Relaxed structures: P-3m1 BaMg2Sb2(0001) on P63/mmc MoTe2(0001)

4 cells of BaMg2Sb2(0001) on 7 of MoTe2(0001), with [2-1-10] along [5-4-10]; the film is strained by −1.8% and −1.8% in the plane and +1.2% along its normal. The learned potential PET-MAD placed the film on the substrate, for up to three pairs of terminations. DFT then relaxed up to 6 Å on each side of the interface, with the rest of the substrate held and the rest of the film rigid, and the same atoms of each slab alone.

The interface (12 Ba, 24 Mg, 28 Mo, 24 Sb and 56 Te atoms), relaxed in r2SCAN+rVV10:
144
Lattice="-1.7729 9.2123 0 -7.0916 -6.1415 0 0 0 64" pbc="T T F"
Te -7.097 -2.047 6.872
Te -3.551 -2.047 6.872
Te -5.324 1.024 6.872
Te -1.778 1.024 6.872
Te -7.097 4.094 6.872
Te -3.551 4.094 6.872
Te -1.778 7.165 6.872
Mo -7.099 -4.094 8.661
Mo -5.326 -1.023 8.661
Mo -1.78 -1.023 8.661
Mo -7.099 2.048 8.661
Mo -3.553 2.048 8.661
Mo -5.326 5.119 8.661
Mo -1.78 5.119 8.661
Te -7.098 -2.047 10.455
Te -3.552 -2.047 10.455
Te -5.325 1.023 10.455
Te -1.779 1.023 10.455
Te -7.098 4.094 10.455
Te -3.552 4.094 10.455
Te -1.779 7.165 10.455
Te -7.092 -4.094 13.933
Te -5.319 -1.024 13.933
Te -1.773 -1.024 13.933
Te -7.092 2.047 13.933
Te -3.546 2.047 13.933
Te -5.319 5.118 13.933
Te -1.773 5.118 13.933
Mo -7.092 -2.047 15.728
Mo -3.546 -2.047 15.728
Mo -5.319 1.024 15.728
Mo -1.773 1.024 15.728
Mo -7.092 4.094 15.728
Mo -3.546 4.094 15.728
Mo -1.773 7.165 15.728
Te -7.092 -4.094 17.524
Te -5.319 -1.024 17.524
Te -1.773 -1.024 17.524
Te -7.092 2.047 17.524
Te -3.546 2.047 17.524
Te -5.319 5.118 17.524
Te -1.773 5.118 17.524
Te -7.092 -2.047 21.053
Te -3.546 -2.047 21.053
Te -5.319 1.024 21.053
Te -1.773 1.024 21.053
Te -7.092 4.094 21.053
Te -3.546 4.094 21.053
Te -1.773 7.165 21.053
Mo -7.092 -4.094 22.848
Mo -5.319 -1.024 22.848
Mo -1.773 -1.024 22.848
Mo -7.092 2.047 22.848
Mo -3.546 2.047 22.848
Mo -5.319 5.118 22.848
Mo -1.773 5.118 22.848
Te -7.092 -2.047 24.643
Te -3.546 -2.047 24.643
Te -5.319 1.024 24.643
Te -1.773 1.024 24.643
Te -7.092 4.094 24.643
Te -3.546 4.094 24.643
Te -1.773 7.165 24.643
Te -7.062 -4.098 28.135
Te -5.302 -1.016 28.097
Te -1.75 -1.001 28.138
Te -7.089 2.049 28.139
Te -3.521 2.057 28.123
Te -5.301 5.118 28.122
Te -1.762 5.13 28.125
Mo -7.069 -2.039 29.9
Mo -3.536 -2.036 29.899
Mo -5.3 1.021 29.901
Mo -1.755 1.049 29.938
Mo -7.057 4.094 29.936
Mo -3.53 4.099 29.918
Mo -1.771 7.162 29.94
Te -7.042 -4.07 31.72
Te -5.302 -1.018 31.673
Te -1.784 -0.998 31.719
Te -7.072 2.024 31.72
Te -3.547 2.056 31.722
Te -5.289 5.144 31.717
Te -1.749 5.106 31.721
Mg -6.142 -3.512 34.76
Mg -2.534 -0.457 34.751
Mg -6.986 1.143 34.752
Mg -3.44 4.184 34.796
Sb -5.218 -0.94 35.461
Sb -1.696 2.115 35.479
Sb -6.105 3.687 35.476
Sb -2.537 6.729 35.492
Ba -6.99 -6.053 37.749
Ba -3.439 -2.974 37.751
Ba -7.869 -1.457 37.752
Ba -4.342 1.622 37.752
Sb -6.103 -3.494 39.968
Sb -2.557 -0.423 39.968
Sb -6.989 1.112 39.968
Sb -3.443 4.183 39.968
Mg -5.216 -0.935 40.864
Mg -1.671 2.135 40.864
Mg -6.103 3.671 40.864
Mg -2.557 6.742 40.864
Mg -6.102 -3.495 42.876
Mg -2.556 -0.424 42.876
Mg -6.988 1.112 42.876
Mg -3.443 4.182 42.876
Sb -5.216 -0.936 43.773
Sb -1.67 2.135 43.773
Sb -6.103 3.67 43.773
Sb -2.557 6.741 43.773
Ba -6.989 -6.053 45.994
Ba -3.443 -2.983 45.994
Ba -7.875 -1.447 45.994
Ba -4.33 1.624 45.994
Sb -6.103 -3.494 48.215
Sb -2.557 -0.423 48.215
Sb -6.989 1.112 48.215
Sb -3.443 4.183 48.215
Mg -5.216 -0.935 49.111
Mg -1.671 2.135 49.111
Mg -6.103 3.671 49.111
Mg -2.557 6.742 49.111
Mg -6.102 -3.495 51.122
Mg -2.556 -0.424 51.122
Mg -6.988 1.112 51.122
Mg -3.443 4.182 51.122
Sb -5.216 -0.936 52.019
Sb -1.67 2.135 52.019
Sb -6.103 3.67 52.019
Sb -2.557 6.741 52.019
Ba -6.987 -6.052 54.235
Ba -3.442 -2.981 54.235
Ba -7.874 -1.446 54.235
Ba -4.328 1.625 54.235
Sb -6.104 -3.497 56.564
Sb -2.558 -0.426 56.564
Sb -6.99 1.109 56.564
Sb -3.444 4.18 56.564
Mg -5.22 -0.936 57.144
Mg -1.674 2.135 57.144
Mg -6.106 3.67 57.144
Mg -2.56 6.741 57.144

The strained slab of P-3m1 BaMg2Sb2(0001) alone (12 Ba, 24 Mg and 24 Sb atoms), relaxed in r2SCAN+rVV10:
60
Lattice="-1.7729 9.2123 0 -7.0916 -6.1415 0 0 0 35.84" pbc="T T F"
Mg -6.104 -3.493 6.766
Mg -2.558 -0.424 6.767
Mg -6.99 1.113 6.768
Mg -3.444 4.183 6.768
Sb -5.214 -0.934 7.359
Sb -1.668 2.135 7.363
Sb -6.101 3.671 7.358
Sb -2.557 6.74 7.359
Ba -6.988 -6.053 9.682
Ba -7.874 -1.447 9.685
Ba -4.329 1.623 9.683
Ba -5.214 6.229 9.683
Sb -6.098 -3.493 11.898
Sb -2.552 -0.423 11.898
Sb -6.984 1.113 11.898
Sb -3.439 4.184 11.898
Mg -5.212 -0.935 12.794
Mg -1.666 2.136 12.794
Mg -6.098 3.672 12.794
Mg -2.552 6.742 12.794
Mg -6.097 -3.494 14.806
Mg -2.551 -0.423 14.806
Mg -6.984 1.112 14.806
Mg -3.438 4.183 14.806
Sb -5.212 -0.935 15.702
Sb -1.666 2.136 15.702
Sb -6.098 3.671 15.702
Sb -2.552 6.742 15.702
Ba -7.871 -1.446 17.924
Ba -4.325 1.624 17.924
Ba -8.757 3.16 17.924
Ba -5.212 6.231 17.924
Sb -6.098 -3.493 20.145
Sb -2.552 -0.423 20.145
Sb -6.984 1.113 20.145
Sb -3.439 4.184 20.145
Mg -5.212 -0.935 21.041
Mg -1.666 2.136 21.041
Mg -6.098 3.672 21.041
Mg -2.552 6.742 21.041
Mg -6.097 -3.494 23.052
Mg -2.551 -0.423 23.052
Mg -6.984 1.112 23.052
Mg -3.438 4.183 23.052
Sb -5.212 -0.935 23.949
Sb -1.666 2.136 23.949
Sb -6.098 3.671 23.949
Sb -2.552 6.742 23.949
Ba -7.869 -1.445 26.164
Ba -4.324 1.626 26.164
Ba -8.756 3.161 26.164
Ba -5.21 6.232 26.164
Sb -6.099 -3.496 28.493
Sb -2.553 -0.426 28.493
Sb -6.986 1.11 28.493
Sb -3.44 4.181 28.493
Mg -5.215 -0.935 29.074
Mg -1.669 2.136 29.074
Mg -6.102 3.671 29.074
Mg -2.556 6.742 29.074
